Relaxed crystal structures

KFe2Mo2O10H3 (C2/m), relaxed in r2SCAN+U:
{"group": "C2/m", "cell": {"a": 9.556, "b": 6.643, "c": 7.832, "beta": 116.19}, "sites": [["K", "2a", 0, 0, 0], ["Fe", "4f", 0.25, 0.25, 0.5], ["Mo", "4i", 0.4204, 0, 0.2185], ["O", "4i", 0.1424, 0, 0.5753], ["O", "4i", 0.2826, 0, 0.9821], ["O", "4i", 0.3191, 0, 0.3663], ["O", "8j", 0.0396, 0.2831, 0.2635], ["H", "2c", 0, 0, 0.5], ["H", "4i", 0.1769, 0, 0.7124]]}

KFeMoO5 (Ima2), relaxed in r2SCAN+U:
{"group": "Ima2", "cell": {"a": 11.971, "b": 7.355, "c": 5.952}, "sites": [["K", "4b", 0.25, 0.6477, 0.02], ["Fe", "4b", 0.25, 0.1442, 0.0273], ["Mo", "4a", 0, 0, 0.7941], ["O", "4b", 0.25, 0.1676, 0.3309], ["O", "8c", 0.1349, -0.0249, 0.9382], ["O", "8c", 0.0089, 0.1849, 0.6179]]}

KFeO2 (Cmcm), relaxed in r2SCAN+U:
{"group": "Cmcm", "cell": {"a": 3.219, "b": 12.453, "c": 5.922}, "sites": [["K", "4c", 0, 0.3539, 0.25], ["Fe", "4c", 0, 0.0892, 0.25], ["O", "4a", 0, 0, 0], ["O", "4c", 0, 0.6704, 0.25]]}

NaFeO2 (Cmc21), relaxed in r2SCAN+U:
{"group": "Cmc2_1", "cell": {"a": 3.118, "b": 12.218, "c": 5.351}, "sites": [["Na", "4a", 0, 0.6788, 0.51], ["Fe", "4a", 0, 0.079, -0.0123], ["O", "4a", 0, 0.6635, 0.0606], ["O", "4a", 0, 0.0557, 0.6451]]}
